Relaxed structures from a DFT study of interstitial H near the interface of amorphous HfO2 on amorphous InGaZnO4

They can include metastable forms and reference structures, such as a clean host or a free molecule. Learned potentials proposed many of the starting structures, and made any amorphous part.

A periodic cell (Ga20HHf40In20O160Zn20, charge -1), relaxed in r2SCAN:
261
Lattice="11 0 0 0 11 0 0 0 26.3517" pbc="T T T"
O 7.881 1.038 0.059
O 6.052 8.386 0.111
In 1.731 9.3 0.231
O 4.377 5.697 0.447
O 5.189 0.074 0.465
Ga 0.866 4.332 0.719
O 3.438 8.249 0.679
In 9.539 2.148 0.896
O 10.375 5.587 0.885
Zn 5.239 2.014 1.002
O 0.211 7.952 1.121
O 7.628 9.768 1.534
Zn 6.977 7.482 1.594
O 7.178 5.41 1.698
In 4.844 9.55 1.815
O 0.747 10.282 1.841
In 1.88 1.03 1.9
In 9.696 9.555 1.853
O 0.751 2.832 1.982
O 1.84 5.356 1.987
Zn 7.273 0.592 2.055
O 3.656 2.135 2.186
Ga 8.993 5.502 2.231
In 3.643 6.58 2.229
O 8.787 7.446 2.296
O 6.636 2.413 2.35
Ga 0.651 6.759 2.471
O 9.269 0.837 2.635
O 9.226 3.652 2.64
O 5.366 7.736 2.789
O 3.202 10.43 2.826
Zn 2.942 3.752 2.888
Zn 6.204 4.192 2.931
O 1.983 7.816 3.127
O 5.843 10.852 3.368
O 4.501 4.845 3.454
O 10.457 5.922 3.638
Ga 1.612 9.604 3.568
Zn 4.229 0.922 3.707
In 0.098 3.837 3.792
Zn 8.155 2.438 3.858
O 10.336 9.282 3.916
O 1.227 0.615 4.082
O 7.668 5.989 4.533
In 9.127 7.597 4.513
In 10.194 0.368 4.586
O 1.986 3.986 4.573
In 5.791 7.197 4.768
Ga 6.847 10.385 4.807
O 3.668 6.788 4.909
O 6.76 3.282 5.001
O 7.306 8.661 4.965
O 8.17 0.685 5.207
O 10.175 2.623 5.181
O 3.729 1.746 5.368
O 2.059 9.415 5.422
In 3.652 4.778 5.54
Ga 7.261 4.806 5.888
In 2.019 0.624 6.078
Zn 5.42 2.159 6.054
Ga 2.989 7.976 6.089
O 5.949 0.103 6.256
O 5.637 5.6 6.306
O 9.915 7.506 6.467
O 10.967 10.738 6.475
O 4.764 8.447 6.641
Zn 0.396 8.785 6.755
Ga 10.612 3.034 6.934
Ga 7.725 0.96 7.079
O 0.07 4.752 7.37
O 8.327 4.878 7.391
O 1.819 7.382 7.356
Ga 4.877 10.124 7.402
O 3.276 4.425 7.546
O 0.994 1.921 7.585
Ga 9.76 6.075 7.568
O 6.463 2.242 7.677
Zn 5.568 6.965 7.717
O 3.144 10.703 7.662
O 9.177 2.157 7.764
O 8.47 10.561 8.014
Zn 1.744 5.561 8.063
In 10.4 0.364 8.426
O 7.18 7.273 8.703
O 0.605 9.5 8.782
In 7.766 3.449 8.934
O 5.788 10.412 8.924
Zn 2.035 2.268 9.138
Ga 4.2 4.513 9.24
O 4.471 6.41 9.172
Ga 2.382 9.989 9.226
O 10.253 6.612 9.309
In 7.538 9.207 9.261
Zn 5.459 1.313 9.427
O 3.945 2.66 9.543
O 3.64 8.873 9.943
O 6.092 4.483 10
Ga 10.905 8.283 10.008
O 2.372 5.336 10.056
O 2.121 0.472 10.214
O 7.103 1.944 10.286
O 10.077 0.919 10.371
Ga 3.129 7.093 10.463
O 9.295 8.986 10.54
O 8.979 3.941 10.613
In 6.296 6.617 10.572
Ga 9.609 5.665 10.782
O 1.369 2.735 10.939
O 1.392 7.849 11.005
O 6.453 8.812 11.085
O 4.94 0.559 11.232
Ga 4.802 9.732 11.213
In 8.294 0.671 11.345
Zn 0.636 0.664 11.522
In 3.379 1.847 11.563
Ga 1.691 4.396 11.633
O 8.168 6.428 11.618
Zn 6.722 3.357 11.713
O 4.492 6.687 11.75
O 10.989 5.201 11.905
O 3.482 3.934 12.163
In 9.768 3.249 12.527
In 8.633 8.417 12.509
O 0.498 10.014 12.571
O 3.997 9.239 12.809
O 7.864 2.139 12.89
Ga 4.43 5.288 12.893
Ga 1.154 8.345 12.901
O 8.468 10.486 12.973
O 10.784 1.602 13.181
O 6.162 4.562 13.15
O 10.459 7.528 13.317
O 2.669 1.091 13.352
O 2.06 6.728 13.432
H 6.09 10.629 13.545
O 1.172 3.955 13.62
Zn 7.675 5.89 13.754
O 7.204 7.741 13.807
Zn 5.733 8.954 13.759
Zn 10.294 10.724 13.889
O 9.355 4.679 13.992
Hf 0.251 5.778 14.121
Zn 3.186 10.366 14.128
Hf 1.414 2.157 14.477
Hf 7.336 0.858 14.623
O 4.283 5.572 14.731
O 1.84 8.868 14.792
O 5.614 2.248 15.085
Hf 3.056 7.228 15.261
Hf 5.659 4.235 15.39
O 4.777 8.344 15.427
O 8.903 10.852 15.404
O 0.62 0.324 15.504
O 8.406 2.377 15.683
O 7.324 5.224 15.689
O 1.679 5.756 15.803
O 2.846 2.659 15.879
O 0.051 2.798 15.936
O 10.219 6.025 15.909
O 3.301 10.806 16.046
O 6.121 10.9 15.999
Hf 9.187 4.266 16.166
Hf 9.933 1.153 16.535
Hf 4.519 1.281 16.563
Hf 1.311 9.766 16.708
Hf 5.905 9.066 16.925
O 7.547 7.987 16.951
O 10.827 8.273 17.142
O 2.443 7.884 17.164
O 5.376 4.276 17.335
Hf 0.625 6.427 17.424
Hf 1.752 3.346 17.511
O 10.895 4.355 17.65
O 10.442 10.613 17.821
O 8.316 4.611 17.952
O 5.116 7.427 17.985
O 5.839 1.501 18.11
Hf 6.764 6.099 18.137
Hf 9.058 8.741 18.149
O 9.306 1.976 18.294
O 3.456 2.282 18.299
O 2.241 10.287 18.367
O 2.119 5.15 18.559
O 5.062 9.948 18.622
O 7.901 10.345 18.564
O 1.006 1.998 18.715
Hf 3.524 8.512 19.03
Hf 5.212 3.237 19.169
O 8.121 7.171 19.22
Hf 9.823 3.773 19.284
O 10.591 6.143 19.319
Hf 9.667 0.423 19.633
Hf 2.547 0.847 19.707
O 5.838 5.293 19.701
O 1.657 7.779 19.713
Hf 6.297 0.274 19.78
O 9.979 8.941 19.986
O 6.829 2.52 20.208
O 4.543 1.277 20.421
Hf 1.376 5.767 20.37
O 8.633 4.772 20.529
O 0.494 0.176 20.628
O 2.961 9.929 20.648
O 0.41 4.041 20.733
O 4.252 7.606 20.687
O 9.678 2.207 20.755
O 4.14 3.84 20.799
O 8.111 0.16 20.922
Hf 9.259 6.676 20.909
Hf 0.787 9.128 21.061
O 2.256 2.001 21.413
O 5.983 9.925 21.489
Hf 4.667 5.722 21.584
Hf 7.549 3.555 21.756
O 0.152 7.016 21.767
Hf 0.361 2.244 21.873
O 7.914 7.815 21.875
O 2.543 5.925 21.989
Hf 4.118 2.336 22.328
O 6.503 5.208 22.285
Hf 4.172 9.217 22.27
Hf 7.896 9.768 22.395
O 2.073 8.676 22.628
O 10.08 9.542 22.579
O 4.012 0.22 22.856
O 6.16 2.429 22.897
O 8.938 5.6 22.865
O 5.085 7.379 23.111
O 4.147 4.288 23.219
O 8.727 2.869 23.266
O 0.598 0.811 23.456
O 0.405 3.395 23.528
Hf 1.525 6.944 23.451
Hf 7.242 6.713 23.569
O 8.512 0.106 24.013
O 7.257 8.752 24.124
O 3.261 2.121 24.312
Hf 9.684 4.409 24.356
Hf 10.396 10.409 24.377
O 3.957 9.257 24.527
O 6.118 0.296 24.566
Hf 7.315 1.977 24.574
O 0.086 6.009 24.606
O 2.944 6.323 24.713
Hf 4.12 0.235 24.875
O 5.889 5.822 24.895
O 0.603 8.619 24.892
Hf 1.195 2.055 25.001
Hf 3.993 4.334 25.182
O 8.483 6.344 25.264
Hf 4.573 7.399 25.324
O 8.226 3.596 25.613
O 5.563 3.056 25.741
Hf 7.261 10.01 25.791
O 10.793 0.797 25.927
O 10.735 3.33 25.928
Hf 10.148 7.265 25.87
O 9.296 9.245 25.911
O 2.249 3.681 26.014
O 2.376 0.371 26.113
Zn 6.825 4.796 26.259

A periodic cell (Ga20HHf40In20O160Zn20, charge -1), relaxed in r2SCAN:
261
Lattice="11 0 0 0 11 0 0 0 26.3517" pbc="T T T"
O 7.877 1.058 0.059
O 6.053 8.406 0.11
In 1.73 9.322 0.234
O 4.378 5.717 0.444
O 5.189 0.092 0.459
Ga 0.869 4.352 0.716
O 3.438 8.271 0.676
In 9.536 2.169 0.895
O 10.378 5.607 0.886
Zn 5.246 2.03 1.001
O 0.211 7.973 1.121
O 7.627 9.787 1.536
Zn 6.981 7.505 1.593
O 7.181 5.431 1.694
In 4.845 9.572 1.815
O 0.748 10.303 1.845
In 1.88 1.051 1.905
In 9.698 9.58 1.858
O 0.757 2.855 1.983
O 1.845 5.381 1.981
Zn 7.28 0.611 2.066
O 3.661 2.155 2.186
Ga 8.996 5.518 2.232
In 3.644 6.605 2.224
O 8.79 7.464 2.299
O 6.639 2.43 2.354
Ga 0.652 6.779 2.472
O 9.275 0.85 2.637
O 9.226 3.667 2.637
O 5.367 7.756 2.785
O 3.202 10.453 2.823
Zn 2.945 3.777 2.876
Zn 6.206 4.21 2.918
O 1.981 7.839 3.131
O 5.84 10.871 3.372
O 4.509 4.867 3.453
O 10.46 5.936 3.637
Ga 1.617 9.629 3.575
Zn 4.224 0.943 3.714
In 0.097 3.849 3.795
Zn 8.164 2.454 3.872
O 10.339 9.296 3.922
O 1.225 0.633 4.093
O 7.669 5.986 4.528
In 9.126 7.607 4.512
In 10.195 0.373 4.605
O 1.99 4 4.562
In 5.792 7.196 4.759
Ga 6.839 10.386 4.809
O 3.672 6.811 4.906
O 6.76 3.276 5.025
O 7.299 8.662 4.96
O 8.165 0.682 5.206
O 10.145 2.634 5.17
O 3.73 1.756 5.382
O 2.085 9.45 5.426
In 3.65 4.798 5.532
Ga 7.261 4.811 5.891
In 2.023 0.631 6.099
Zn 5.429 2.154 6.06
Ga 2.992 7.998 6.09
O 5.952 0.094 6.272
O 5.64 5.613 6.307
O 9.906 7.515 6.463
O 10.977 10.751 6.501
O 4.761 8.452 6.665
Zn 0.382 8.802 6.77
Ga 10.575 3.036 6.927
Ga 7.724 0.93 7.083
O 0.07 4.754 7.322
O 1.806 7.408 7.342
O 8.333 4.856 7.388
Ga 4.898 10.116 7.443
O 3.276 4.5 7.541
Ga 9.755 6.069 7.546
O 0.963 1.939 7.578
O 6.453 2.208 7.71
Zn 5.583 6.975 7.719
O 3.175 10.741 7.702
O 9.159 2.136 7.77
O 8.5 10.514 7.961
Zn 1.719 5.593 8.051
In 10.381 0.371 8.48
O 7.216 7.261 8.686
O 0.612 9.501 8.796
In 7.762 3.428 8.958
O 5.847 10.384 8.95
Zn 1.962 2.354 9.128
Ga 4.19 4.543 9.238
O 4.505 6.453 9.215
Ga 2.377 10.04 9.248
O 10.327 6.59 9.27
In 7.616 9.187 9.259
Zn 5.417 1.367 9.37
O 3.867 2.705 9.516
O 6.085 4.491 9.974
O 2.391 5.388 10.049
Ga 10.955 8.25 10.005
O 3.628 8.909 9.962
O 1.946 0.518 10.189
O 9.875 0.835 10.433
O 7.018 1.978 10.357
O 9.098 3.924 10.503
In 6.335 6.588 10.544
Ga 3.16 7.128 10.485
O 9.332 8.882 10.549
Ga 9.646 5.653 10.727
O 1.269 2.813 10.921
O 4.75 0.568 11.032
O 1.423 7.844 11.041
O 6.505 8.799 11.089
Ga 4.884 9.773 11.126
Zn 0.479 0.547 11.498
In 8.068 0.643 11.506
In 3.255 1.843 11.529
Ga 1.702 4.453 11.612
O 8.194 6.368 11.591
Zn 6.722 3.319 11.772
O 4.544 6.726 11.823
O 0.007 5.242 11.897
O 3.479 3.936 12.103
In 9.922 3.218 12.414
In 8.666 8.365 12.52
O 0.488 9.965 12.605
O 4.205 9.345 12.803
O 8.066 2.263 12.905
Ga 4.431 5.243 12.884
Ga 1.135 8.307 12.94
H 6.331 0.519 13.001
O 8.491 10.387 13.046
O 10.861 1.549 13.175
O 6.157 4.528 13.152
O 2.754 1.075 13.382
O 2.068 6.689 13.446
O 10.46 7.489 13.363
Zn 5.571 8.292 13.533
O 1.195 3.925 13.588
Zn 7.772 5.75 13.682
O 7.246 7.591 13.795
Zn 10.292 10.7 13.925
O 9.427 4.623 13.976
Hf 0.248 5.728 14.131
Zn 3.292 10.341 14.146
Hf 1.443 2.124 14.459
Hf 7.362 0.95 14.622
O 4.266 5.532 14.716
O 1.88 8.841 14.779
O 5.659 2.285 15.138
Hf 3.014 7.155 15.292
Hf 5.674 4.257 15.416
O 4.753 8.221 15.36
O 8.925 10.907 15.429
O 0.655 0.314 15.518
O 8.44 2.414 15.712
O 7.352 5.218 15.658
O 1.67 5.673 15.839
O 6.078 10.848 15.798
O 2.884 2.631 15.873
O 0.117 2.801 15.94
O 10.22 6.04 15.909
O 3.337 10.742 16.064
Hf 9.187 4.284 16.174
Hf 4.512 1.275 16.543
Hf 9.974 1.175 16.553
Hf 1.321 9.755 16.705
Hf 5.854 9.059 16.82
O 7.527 8.057 16.935
O 10.817 8.283 17.141
O 2.42 7.863 17.17
O 5.392 4.327 17.358
Hf 0.601 6.427 17.439
Hf 1.753 3.36 17.481
O 10.882 4.357 17.651
O 10.455 10.626 17.838
O 8.308 4.644 17.959
O 5.097 7.43 17.95
O 5.843 1.494 18.066
Hf 9.05 8.78 18.137
Hf 6.748 6.122 18.164
O 9.32 2.005 18.302
O 3.464 2.295 18.286
O 2.244 10.287 18.362
O 2.11 5.154 18.563
O 5.087 9.947 18.559
O 7.938 10.407 18.58
O 1.02 2.004 18.691
Hf 3.533 8.519 19.023
Hf 5.21 3.239 19.159
O 8.119 7.206 19.206
Hf 9.816 3.808 19.294
O 10.591 6.143 19.321
Hf 9.656 0.457 19.636
Hf 2.547 0.863 19.691
O 5.839 5.315 19.722
O 1.663 7.789 19.711
Hf 6.301 0.272 19.761
O 9.977 8.921 19.988
O 6.834 2.529 20.178
O 4.55 1.288 20.396
Hf 1.383 5.777 20.374
O 8.627 4.808 20.541
O 0.49 0.189 20.623
O 2.977 9.942 20.633
O 0.415 4.052 20.733
O 4.258 7.616 20.676
O 9.669 2.237 20.767
O 4.152 3.847 20.795
O 8.104 0.188 20.935
Hf 9.261 6.72 20.906
Hf 0.787 9.14 21.049
O 2.26 2.01 21.401
O 5.979 9.935 21.462
Hf 4.675 5.733 21.592
Hf 7.546 3.558 21.74
O 0.159 7.032 21.764
Hf 0.366 2.258 21.87
O 7.898 7.837 21.868
O 2.549 5.941 21.99
Hf 4.12 2.345 22.322
O 6.511 5.212 22.295
Hf 4.174 9.232 22.26
Hf 7.892 9.79 22.396
O 2.074 8.697 22.618
O 10.069 9.557 22.577
O 4.019 0.233 22.847
O 6.16 2.435 22.882
O 8.954 5.648 22.872
O 5.087 7.394 23.103
O 4.15 4.298 23.217
O 8.716 2.901 23.265
O 0.599 0.826 23.454
O 0.403 3.41 23.525
Hf 1.527 6.966 23.451
Hf 7.248 6.731 23.567
O 8.512 0.128 24.015
O 7.256 8.771 24.123
O 3.259 2.131 24.303
Hf 9.686 4.431 24.352
Hf 10.394 10.426 24.375
O 3.957 9.273 24.519
O 6.118 0.313 24.561
Hf 7.309 1.999 24.575
O 0.092 6.029 24.61
O 2.948 6.341 24.708
Hf 4.12 0.25 24.87
O 5.89 5.842 24.892
O 0.605 8.638 24.889
Hf 1.196 2.071 25.001
Hf 3.998 4.353 25.181
O 8.481 6.36 25.273
Hf 4.576 7.419 25.321
O 8.232 3.613 25.616
O 5.566 3.07 25.734
Hf 7.262 10.031 25.791
O 10.79 0.816 25.925
O 10.739 3.35 25.926
Hf 10.149 7.284 25.872
O 9.297 9.264 25.912
O 2.255 3.696 26.012
O 2.376 0.39 26.111
Zn 6.84 4.827 26.251

A periodic cell (Ga20HHf40In20O160Zn20, charge -1), relaxed in r2SCAN:
261
Lattice="11 0 0 0 11 0 0 0 26.3517" pbc="T T T"
O 7.871 1.065 0.071
O 6.04 8.414 0.124
In 1.721 9.327 0.237
O 5.183 0.097 0.471
O 4.365 5.723 0.456
Ga 0.859 4.353 0.724
O 3.425 8.274 0.687
In 9.534 2.167 0.902
O 10.372 5.613 0.894
Zn 5.232 2.036 1.006
O 0.201 7.977 1.13
O 7.622 9.791 1.546
Zn 6.966 7.5 1.6
O 7.169 5.431 1.701
In 4.837 9.572 1.82
In 1.872 1.054 1.903
In 9.688 9.572 1.864
O 0.735 10.306 1.852
O 0.741 2.852 1.988
O 1.831 5.375 1.999
Zn 7.265 0.614 2.069
O 3.648 2.16 2.193
Ga 8.985 5.522 2.233
In 3.632 6.604 2.236
O 8.774 7.463 2.309
O 6.62 2.43 2.366
Ga 0.64 6.78 2.478
O 9.216 3.674 2.64
O 9.257 0.867 2.655
O 5.354 7.756 2.8
O 3.194 10.457 2.824
Zn 2.935 3.777 2.894
Zn 6.194 4.212 2.926
O 1.971 7.837 3.138
O 5.833 10.868 3.384
O 4.498 4.863 3.468
O 10.448 5.941 3.647
Ga 1.611 9.629 3.572
Zn 4.221 0.947 3.71
In 0.087 3.853 3.795
Zn 8.156 2.454 3.864
O 10.32 9.296 3.928
O 1.215 0.636 4.093
O 7.652 5.99 4.543
In 9.113 7.606 4.524
In 10.187 0.376 4.602
O 1.975 3.995 4.581
In 5.778 7.192 4.773
Ga 6.831 10.383 4.819
O 3.656 6.797 4.915
O 6.765 3.273 5.027
O 7.287 8.659 4.979
O 8.161 0.675 5.223
O 10.15 2.644 5.184
O 3.727 1.76 5.381
O 2.079 9.449 5.418
In 3.635 4.788 5.553
Ga 7.252 4.808 5.9
In 2.021 0.628 6.086
Zn 5.428 2.152 6.056
Ga 2.974 7.993 6.085
O 5.943 0.088 6.285
O 5.622 5.595 6.319
O 9.887 7.516 6.483
O 10.967 10.735 6.494
O 4.747 8.435 6.668
Zn 0.369 8.791 6.785
Ga 10.59 3.057 6.935
Ga 7.727 0.947 7.085
O 1.796 7.416 7.35
O 0.051 4.769 7.397
O 8.326 4.863 7.397
Ga 4.87 10.107 7.431
O 0.975 1.935 7.568
O 3.253 4.501 7.569
Ga 9.732 6.092 7.593
O 6.455 2.22 7.697
Zn 5.542 6.952 7.735
O 3.145 10.718 7.687
O 9.172 2.147 7.767
O 8.474 10.554 8.025
Zn 1.711 5.611 8.091
In 10.396 0.376 8.446
O 7.205 7.23 8.667
O 0.581 9.501 8.816
In 7.776 3.436 8.946
O 5.793 10.358 8.96
Zn 1.987 2.307 9.122
In 7.574 9.158 9.239
Ga 2.359 9.992 9.232
Ga 4.176 4.524 9.262
O 4.505 6.417 9.255
O 10.275 6.642 9.325
Zn 5.468 1.34 9.376
O 3.907 2.67 9.494
O 3.625 8.864 9.918
O 6.089 4.45 10.009
O 2.366 5.397 10.083
Ga 10.908 8.307 10.083
O 2.057 0.475 10.216
O 7.106 1.93 10.294
O 10.046 0.902 10.401
In 6.33 6.561 10.548
Ga 3.135 7.123 10.543
O 9.043 3.928 10.567
O 9.273 8.984 10.58
Ga 9.636 5.655 10.77
O 1.328 2.772 10.909
O 4.903 0.58 11.122
O 1.404 7.9 11.079
O 6.471 8.745 11.057
Ga 4.872 9.758 11.073
In 8.264 0.635 11.371
Zn 0.61 0.583 11.543
In 3.339 1.85 11.497
Ga 1.695 4.409 11.641
O 8.181 6.391 11.602
Zn 6.721 3.303 11.73
O 10.995 5.197 11.913
O 4.546 6.715 11.861
O 3.503 3.934 12.069
In 9.847 3.209 12.472
In 8.598 8.396 12.541
O 0.299 9.944 12.563
O 4.119 9.306 12.721
O 7.937 2.155 12.88
Ga 4.438 5.214 12.904
Ga 1.094 8.348 12.999
O 8.193 10.448 13.014
O 10.813 1.544 13.18
O 6.162 4.499 13.163
O 2.747 1.103 13.318
O 10.407 7.465 13.327
O 2.041 6.683 13.429
Zn 5.463 8.188 13.443
H 5.648 0.372 13.599
O 1.196 3.901 13.595
Zn 7.747 5.762 13.699
O 7.182 7.592 13.793
Zn 10.201 10.714 13.899
O 9.393 4.608 13.985
Zn 4.061 10.753 14.009
Hf 0.247 5.725 14.123
Hf 1.456 2.082 14.471
Hf 7.315 0.925 14.644
O 4.243 5.526 14.721
O 1.695 8.737 14.842
O 5.647 2.307 15.226
Hf 2.98 7.181 15.28
O 4.74 8.216 15.324
Hf 5.662 4.276 15.447
O 8.947 10.887 15.376
O 0.668 0.331 15.527
O 8.416 2.382 15.703
O 7.35 5.22 15.668
O 1.663 5.671 15.84
O 2.86 2.615 15.887
O 0.086 2.807 15.927
O 10.209 6.027 15.9
O 3.482 10.754 15.925
O 6.201 10.883 15.995
Hf 9.182 4.268 16.185
Hf 9.97 1.171 16.542
Hf 4.519 1.288 16.615
Hf 1.302 9.737 16.666
Hf 5.822 9.048 16.806
O 7.507 8.063 16.951
O 2.423 7.867 17.18
O 10.802 8.284 17.164
O 5.391 4.361 17.389
Hf 0.591 6.428 17.432
Hf 1.742 3.37 17.484
O 10.875 4.361 17.652
O 10.446 10.63 17.834
O 8.302 4.651 17.963
O 5.08 7.433 17.963
O 5.861 1.526 18.133
Hf 6.732 6.135 18.177
Hf 9.035 8.785 18.153
O 9.322 2.022 18.288
O 3.468 2.318 18.301
O 2.308 10.335 18.281
O 2.099 5.164 18.566
O 5.091 9.953 18.572
O 7.955 10.425 18.613
O 1.019 2.014 18.693
Hf 3.522 8.536 19.018
Hf 5.213 3.264 19.192
O 8.105 7.215 19.219
Hf 9.807 3.823 19.301
O 10.582 6.145 19.322
Hf 9.642 0.476 19.63
Hf 2.538 0.866 19.69
O 5.829 5.34 19.747
O 1.649 7.809 19.714
Hf 6.295 0.279 19.777
O 9.965 8.902 20.004
O 6.83 2.566 20.223
O 4.542 1.299 20.417
Hf 1.373 5.791 20.373
O 8.619 4.825 20.544
O 0.482 0.188 20.608
O 2.95 9.956 20.623
O 0.41 4.065 20.743
O 4.243 7.637 20.685
O 9.67 2.249 20.76
O 4.133 3.864 20.811
Hf 9.254 6.737 20.907
O 8.102 0.204 20.955
Hf 0.771 9.148 21.058
O 2.25 2.015 21.407
O 5.971 9.94 21.482
Hf 4.659 5.753 21.602
Hf 7.546 3.595 21.771
O 0.148 7.036 21.774
Hf 0.359 2.271 21.874
O 7.895 7.844 21.887
O 2.537 5.954 21.995
Hf 4.111 2.356 22.329
O 6.49 5.233 22.314
Hf 4.159 9.239 22.262
Hf 7.882 9.8 22.406
O 2.064 8.706 22.623
O 10.062 9.565 22.587
O 4.006 0.24 22.855
O 6.153 2.458 22.908
O 8.929 5.631 22.881
O 5.069 7.408 23.114
O 4.134 4.309 23.229
O 8.725 2.892 23.273
O 0.587 0.834 23.458
O 0.402 3.419 23.532
Hf 1.517 6.973 23.454
Hf 7.237 6.74 23.581
O 8.503 0.133 24.029
O 7.243 8.781 24.137
O 3.25 2.138 24.313
Hf 9.679 4.433 24.359
Hf 10.387 10.433 24.382
O 3.942 9.281 24.531
O 6.11 0.321 24.572
Hf 7.309 2.002 24.578
O 0.081 6.035 24.611
O 2.934 6.35 24.72
Hf 4.112 0.257 24.876
O 5.878 5.856 24.906
O 0.597 8.645 24.896
Hf 1.188 2.078 25.003
Hf 3.984 4.36 25.19
O 8.474 6.375 25.28
Hf 4.562 7.428 25.33
O 8.217 3.623 25.614
O 5.553 3.084 25.75
Hf 7.253 10.037 25.801
O 10.787 0.82 25.934
O 10.728 3.353 25.934
Hf 10.143 7.29 25.875
O 9.29 9.27 25.921
O 2.243 3.701 26.021
O 2.369 0.394 26.119
Zn 6.817 4.821 26.26
